Relaxed structures from a DFT study of an O vacancy near the interface of monoclinic HfO2(001) on amorphous SiO2

They can include metastable forms and reference structures, such as a clean host or a free molecule. Learned potentials proposed many of the starting structures, and made any amorphous part.

A periodic cell (Hf100O355Si78), relaxed in HSE06:
533
Lattice="11.5873 11.5557 0 -11.3424 11.5557 0 0 0 26.6217" pbc="T T T"
O -0.966 1.83 0.112
O 0.528 4.081 0.056
O 2.876 8.644 0.085
O -3.524 8.839 0.107
O 7.942 8.838 0.107
O -8.011 11.326 0.097
O 3.456 11.327 0.093
O -0.842 13.388 0.108
O 0.653 15.639 0.054
O 3.001 20.202 0.094
O 1.175 6.738 0.209
O 1.303 18.294 0.213
O -5.184 15.709 0.312
O 6.281 15.71 0.316
O -1.829 5.299 0.527
O 0.589 9.311 0.507
O -8.56 13.856 0.516
O 2.906 13.856 0.515
O -1.705 16.853 0.526
O 0.713 20.865 0.515
O -3.886 11.818 0.618
O 7.58 11.819 0.621
Hf -5.775 11.408 0.679
Hf 5.691 11.41 0.681
O -6.012 7.021 0.762
O 5.451 7.025 0.755
Hf 3.543 6.786 0.95
Hf -1.466 9.018 0.974
Hf 3.667 18.341 0.953
Hf -1.343 20.573 0.976
Hf 0.785 2.234 1.227
Hf 0.909 13.79 1.224
Hf -3.706 4.489 1.255
Hf -3.583 16.045 1.251
Hf -2.219 12.348 1.407
Hf 9.246 12.348 1.412
Hf -6.615 14.751 1.393
Hf 4.849 14.752 1.397
Hf 2.407 10.101 1.549
Hf 0.128 5.588 1.586
Hf -9.058 10.101 1.557
Hf 0.251 17.144 1.586
Hf -4.645 7.996 1.678
Hf 6.82 7.994 1.676
O 3.619 4.905 1.762
O -10.146 11.873 1.784
O 1.321 11.875 1.781
O -3.029 14.244 1.818
O 8.435 14.244 1.822
O 3.739 16.46 1.763
O -5.612 9.735 1.89
O 5.858 9.737 1.89
O -0.837 7.355 2.006
O -0.713 18.91 2.008
O -1.338 10.694 2.398
O 10.127 10.693 2.402
O -5.873 13.007 2.364
O 5.593 13.007 2.367
O 0.907 3.779 2.545
O -3.722 6.17 2.466
O 1.03 15.334 2.543
O -3.6 17.725 2.462
O -8.181 8.358 2.57
O 3.284 8.361 2.561
O -0.642 1.747 2.744
O -2.849 8.67 2.72
O 8.616 8.669 2.722
O -0.518 13.301 2.741
O 1.678 6.272 2.817
O -7.611 10.963 2.79
O 3.855 10.964 2.787
O -5.038 15.575 2.829
O 6.426 15.576 2.833
O 1.798 17.828 2.824
O -1.14 5.117 3.23
O -7.8 14.41 3.228
O 3.665 14.409 3.232
O -1.018 16.672 3.228
O 1.244 9.738 3.261
O -3.201 12.114 3.281
O 8.264 12.114 3.287
O 1.37 21.295 3.274
O -5.576 7.584 3.493
O 5.885 7.582 3.487
Hf 2.62 4.62 3.695
Hf -1.972 6.971 3.711
Hf 4.838 9.352 3.746
Hf -11.128 11.557 3.658
Hf 0.339 11.557 3.654
Hf -4.197 13.847 3.69
Hf 7.267 13.847 3.694
Hf 2.742 16.176 3.698
Hf -1.848 18.526 3.712
Hf -6.629 9.351 3.75
Hf -7.373 12.611 4.034
Hf 4.093 12.61 4.036
Hf 1.768 7.936 4.124
Hf -2.8 10.303 4.099
Hf 8.665 10.301 4.103
Hf 1.89 19.488 4.134
Hf -0.607 3.355 4.161
Hf -5.15 5.692 4.179
Hf -0.484 14.91 4.157
Hf -5.027 17.247 4.175
O -9.407 12.346 4.416
O 2.061 12.337 4.42
O -2.61 3.038 4.514
O 4.321 5.389 4.48
O -4.811 10.032 4.461
O 6.655 10.027 4.466
O -2.486 14.59 4.512
O 4.443 16.95 4.48
O -0.238 7.559 4.565
O -0.117 19.116 4.569
O -0.922 10.558 5.043
O 10.543 10.557 5.049
O -5.482 12.875 5.037
O 5.984 12.874 5.04
O 1.305 3.639 5.103
O -3.249 5.933 5.12
O 3.639 8.254 5.148
O 1.428 15.194 5.099
O -3.127 17.489 5.114
O -7.824 8.254 5.161
O -0.312 1.468 5.342
O -0.185 13.025 5.342
O 2.066 6.078 5.409
O -2.51 8.387 5.371
O -7.086 10.723 5.353
O 4.382 10.723 5.352
O -4.736 15.335 5.388
O 6.726 15.333 5.392
O 2.189 17.632 5.415
O -2.387 19.942 5.376
O 1.361 8.986 5.905
O -3.184 11.306 5.92
O 8.28 11.301 5.927
O -7.747 13.603 5.905
O 3.72 13.599 5.908
O 1.485 20.527 5.923
O -0.967 4.383 5.96
O 5.956 6.599 6.045
O -0.845 15.943 5.952
O -5.51 6.595 6.052
Hf 1.594 1.739 6.288
Hf -0.61 8.621 6.338
Hf -5.181 10.964 6.297
Hf 6.284 10.96 6.303
Hf 1.718 13.293 6.29
Hf -2.859 15.611 6.346
Hf -0.49 20.177 6.347
Hf -2.984 4.055 6.35
Hf 3.928 6.359 6.37
Hf 4.049 17.913 6.377
Hf -8.36 9.657 6.749
Hf 3.105 9.658 6.738
Hf -1.437 11.976 6.712
Hf 10.025 11.975 6.717
Hf -6.024 14.309 6.721
Hf 5.44 14.307 6.726
Hf 0.775 5.067 6.788
Hf -3.765 7.35 6.792
Hf 0.894 16.617 6.788
Hf -3.645 18.906 6.791
O -9.33 11.446 7.046
O 4.369 4.536 7.143
O -4.746 9.128 7.104
O 6.718 9.126 7.114
O 2.156 11.457 7.067
O -2.362 13.796 7.142
O 9.091 13.791 7.141
O 4.482 16.084 7.134
O -0.149 6.857 7.233
O -0.031 18.41 7.238
O -0.587 10.278 7.639
O -0.468 21.835 7.646
O 1.652 3.357 7.714
O 3.996 7.97 7.743
O -5.135 12.606 7.66
O 6.328 12.604 7.664
O 1.772 14.906 7.702
O -2.894 5.654 7.771
O -7.467 7.959 7.767
O -2.773 17.211 7.762
O -6.68 10.519 7.935
O 4.786 10.517 7.941
O 0.103 1.29 7.953
O 2.452 5.923 8.03
O -2.11 8.189 8.029
O 0.23 12.833 7.962
O -4.318 15.177 7.991
O 7.143 15.179 7.996
O 2.567 17.475 8.039
O -1.991 19.746 8.042
O 1.996 9.292 8.486
O -2.525 11.631 8.51
O 8.938 11.631 8.524
O -7.06 13.987 8.541
O 2.129 20.858 8.512
O -0.306 4.707 8.62
O 4.404 13.984 8.563
O -0.191 16.252 8.614
O -4.797 7.037 8.677
O 6.666 7.031 8.671
Hf -5.8 8.808 8.94
Hf 5.652 8.791 8.946
Hf -10.381 11.112 8.879
Hf 1.089 11.1 8.883
Hf -3.428 13.424 8.904
Hf 8.029 13.426 8.907
Hf 3.323 4.209 8.972
Hf 3.442 15.77 8.975
Hf -1.231 6.51 9.066
Hf -1.111 18.059 9.066
Hf -2.098 9.829 9.347
Hf 4.817 12.144 9.296
Hf -6.64 12.153 9.291
Hf 0.162 2.893 9.379
Hf -4.362 5.208 9.436
Hf 2.491 7.558 9.445
Hf 9.36 9.828 9.368
Hf 0.295 14.441 9.382
Hf -4.243 16.758 9.429
Hf 2.609 19.109 9.456
O -4.078 9.532 9.735
O -8.638 11.814 9.67
O 2.837 11.753 9.721
O 7.369 9.526 9.755
O 5.219 16.462 9.849
O -1.827 2.435 9.875
O 0.527 7.109 9.916
O -1.701 13.96 9.891
O -6.244 16.44 9.865
O 0.644 18.658 9.925
O -0.229 10.125 10.19
O -0.103 21.69 10.2
O 2.026 3.171 10.306
O 4.418 7.672 10.321
O -4.751 12.396 10.255
O 6.695 12.4 10.26
O 2.136 14.782 10.281
O -2.497 5.37 10.396
O -7.04 7.747 10.387
O -2.377 16.91 10.374
O -6.328 10.228 10.519
O 5.104 10.214 10.53
O -4.007 14.846 10.527
O 7.458 14.846 10.533
O 0.463 0.987 10.552
O 2.819 5.595 10.613
O 0.62 12.525 10.568
O 2.963 17.171 10.638
O -1.776 7.907 10.728
O -1.66 19.458 10.746
O 2.09 8.907 11.083
O -2.489 10.947 11.134
O 8.95 10.944 11.147
O 4.428 13.112 11.116
O -7.018 13.166 11.077
O 2.228 20.383 11.114
O -0.098 15.417 11.248
O -0.202 3.869 11.259
O -4.744 6.126 11.507
Hf -9.021 12.765 11.529
O -4.617 17.699 11.508
Hf -2.243 3.625 11.587
Hf 4.709 5.981 11.582
Hf -4.402 10.454 11.605
Hf 7.038 10.451 11.616
Hf 2.47 12.633 11.598
Hf -2.126 15.19 11.573
Hf 4.836 17.488 11.615
Hf 0.111 8.254 11.692
Hf 0.234 19.791 11.719
Hf -0.709 11.526 11.82
Hf 10.746 11.525 11.83
Hf -5.204 13.755 11.797
Hf 6.242 13.76 11.8
Hf -7.615 9.459 11.902
Hf 3.74 9.682 11.918
Hf 1.571 4.599 12.027
Hf 1.676 16.118 12.01
O -8.44 11.136 12.345
Hf -3.051 7.029 12.388
O -3.928 8.76 12.383
O 7.52 8.786 12.434
Hf -2.94 18.604 12.409
O 1.461 6.895 12.538
O -6.314 15.4 12.492
O 5.131 15.439 12.454
O 1.582 18.405 12.57
O -0.42 9.844 12.709
O -0.33 21.386 12.707
O 2.556 2.902 12.847
O -1.662 13.157 12.838
O 9.75 13.194 12.799
O 2.668 14.428 12.839
O -4.127 12.216 12.88
O 7.309 12.222 12.891
O -7.467 7.679 12.989
O 3.944 7.86 12.973
O -3.685 14.602 13.026
O 7.735 14.622 13.04
O -2.099 4.936 13.089
O -6.006 10.495 13.088
O 5.346 10.608 13.059
O 0.953 12.13 13.12
O -10.655 12.196 13.15
O -2.001 16.515 13.07
O 3.332 5.468 13.218
O -0.982 7.075 13.177
O -0.856 18.628 13.194
O 3.404 16.911 13.272
Si 2.727 6.946 13.544
Si -7.324 14.651 13.537
Si 4.103 14.743 13.533
O 0.496 4.802 13.649
O -6.558 13.142 13.613
Si -3.07 13.234 13.647
O 4.924 13.24 13.615
Si 8.363 13.254 13.645
O 0.584 16.311 13.634
Si 2.832 18.408 13.585
Si -0.865 5.586 13.934
Si -0.756 17.126 13.93
O 1.671 9.8 14.237
Si -6.305 11.592 14.24
Si 5.131 11.698 14.238
O 1.723 21.356 14.262
O -3.396 6.915 14.367
O -3.275 18.476 14.382
Si 0.844 11.231 14.454
Si -10.641 11.261 14.459
O -0.679 10.993 15
O 3.858 11.198 15.047
O -7.441 15.105 15.037
O 2.304 7.38 15.052
O -7.536 11.032 15.079
O 10.787 11.002 15.06
O 4.021 15.117 15.06
O 2.423 18.939 15.06
O -3.142 13.225 15.269
O 8.311 13.23 15.268
O -5.2 11.79 15.387
O 6.237 11.811 15.393
O -1.041 5.377 15.534
Si 1.665 8.785 15.528
O -0.936 16.915 15.53
Si 1.735 20.333 15.531
O -2.467 9.075 15.561
O 8.966 9.095 15.576
O -9.828 11.939 15.708
Si -3.23 7.642 15.776
O 1.563 11.906 15.761
Si -3.113 19.205 15.79
O 0.121 8.678 15.963
Si -1.092 9.77 15.996
O 0.192 20.186 15.96
Si -0.985 21.314 16.017
Si -4.454 12.936 16.228
Si 7.007 12.945 16.236
Si -8.567 11.103 16.3
Si 2.884 11.144 16.317
O 6.776 7.85 16.439
O -4.682 7.864 16.425
O -5.349 14.287 16.417
O 6.12 14.3 16.437
Si -6.739 15.135 16.477
Si 4.733 15.152 16.493
O 2.532 9.584 16.649
O -9.01 9.575 16.673
O 4.781 5.146 16.799
O 4.915 16.72 16.804
O -2.44 6.859 16.983
O -2.306 18.424 16.987
Si -1.203 5.83 17.073
Si -1.082 17.378 17.068
O 10.245 10.312 17.512
O -1.217 10.352 17.48
O -7.818 14.5 17.485
O 3.654 14.526 17.506
O 0.148 6.564 17.574
O -7.943 11.856 17.57
O 3.507 11.884 17.59
O 0.284 18.091 17.559
O -6.882 7.714 17.662
O 4.574 7.702 17.661
O -4.139 12.34 17.695
O 7.324 12.332 17.694
Si -5.373 8.32 17.792
Si 6.079 8.315 17.799
Si 4.199 6.144 17.937
O -5.142 9.906 17.879
O 6.311 9.902 17.882
Si 4.328 17.714 17.944
O 2.618 5.99 18.118
O 2.749 17.554 18.129
O -1.433 4.66 18.214
O -1.32 16.216 18.216
Si -8.267 13.234 18.362
Si 3.196 13.266 18.386
O 1.504 1.706 18.697
Si -4.424 11.089 18.713
Si 7.031 11.085 18.716
O 1.625 13.301 18.715
Si 1.203 6.367 18.773
Si 1.324 17.915 18.772
Si -1.388 10.596 19.053
Si 10.066 10.587 19.077
O -4.805 7.7 19.192
O 6.645 7.701 19.201
O 4.961 5.67 19.277
O 5.091 17.235 19.281
O -2.982 10.696 19.356
O 8.468 10.695 19.369
O -0.589 11.937 19.439
O 10.863 11.935 19.445
O 1.341 7.718 19.627
O 1.437 19.268 19.625
Si -0.746 4.375 19.687
O 0.656 5.184 19.725
O -7.358 13.28 19.678
O 4.106 13.302 19.7
Si -0.633 15.933 19.689
O 0.777 16.728 19.723
Si 0.391 1.465 19.851
O -0.701 9.389 19.892
O -5.497 11.395 19.877
O 5.953 11.401 19.871
Si 0.509 13.033 19.86
O -0.595 20.948 19.936
O -0.433 2.833 20.002
O -0.333 14.39 20.016
Si -5.32 6.444 20.066
Si 6.132 6.439 20.068
O -4.085 5.456 20.324
O -3.973 17.01 20.326
Si 0.734 8.922 20.487
O -9.64 10.116 20.454
O 1.827 10.128 20.452
Si 0.85 20.47 20.5
Si -6.517 12.346 20.681
Si 4.946 12.353 20.69
O -1.672 4.861 20.923
O -1.556 16.43 20.923
O -10.152 12.547 21.199
O 1.309 12.555 21.206
O -5.988 6.838 21.498
O 5.462 6.834 21.497
O -7.658 11.544 21.544
O -5.514 13.283 21.514
O 5.959 13.279 21.523
Si -3.136 5.015 21.553
Si -9.26 11.23 21.582
Si 2.202 11.237 21.585
O 3.804 11.552 21.552
Si -3.021 16.573 21.553
O 0.545 8.486 22.04
O -6.116 15.761 21.995
O 5.354 15.762 21.992
O -3.595 15.152 22.147
O 7.875 15.152 22.149
O 0.68 20.028 22.052
Si -5.096 14.563 22.376
Si 6.374 14.565 22.38
Si 5.031 5.708 22.576
Si 5.161 17.265 22.573
O -3.168 6.192 22.688
O -3.054 17.749 22.689
O -9.739 10.6 23.018
O 1.722 10.602 23.018
O 3.538 5.829 23.111
O 3.668 17.388 23.109
Si 0.747 9.33 23.403
Si 0.877 20.884 23.409
O -5.46 5.841 23.861
O -0.686 9.813 23.945
O -5.283 14.031 23.903
O 6.185 14.039 23.909
O -5.344 17.398 23.863
O -0.558 21.367 23.948
Si -4.066 6.611 23.988
Si -3.95 18.166 23.99
O -4.343 8.172 24.25
O 7.117 8.172 24.253
O 10.26 12.25 24.337
O -1.204 12.253 24.335
O -0.231 2.978 24.424
O 1.706 4.665 24.363
O -0.101 14.535 24.42
O 1.83 16.233 24.361
O -3.18 10.411 24.494
O 8.287 10.407 24.494
Si 3.213 5.169 24.562
O 1.332 8.404 24.59
O -7.811 12.985 24.592
O 3.657 12.99 24.592
Si 3.339 16.732 24.561
O 1.462 19.963 24.599
O -0.753 5.494 24.762
Si -1.654 10.763 24.8
Si 9.814 10.759 24.802
O -0.632 17.05 24.76
Si -6.535 13.985 24.902
Si 4.932 13.991 24.905
O -7.203 15.442 24.929
O 4.262 15.447 24.931
Si 0.33 4.351 25.069
Si 0.456 15.91 25.067
Si -0.369 1.606 25.215
Si -0.243 13.164 25.211
O -3.314 6.03 25.302
Si -4.186 9.415 25.294
Si 7.279 9.415 25.295
O -3.193 17.586 25.303
O 3.439 6.21 25.715
O -5.515 10.199 25.715
O 5.952 10.202 25.717
O -10.209 12.63 25.68
O 1.258 12.63 25.678
O 3.567 17.773 25.714
Si -1.778 6.211 25.778
Si -1.655 17.766 25.777
O -1.32 7.716 26.011
Si -8.574 12.652 25.985
Si 2.893 12.653 25.983
O -1.196 19.27 26.013
Si 1.378 8.216 26.189
Si 1.504 19.773 26.197
O -1.491 10.759 26.417
O 9.975 10.756 26.419
O -6.133 13.386 26.372
O 5.333 13.388 26.374
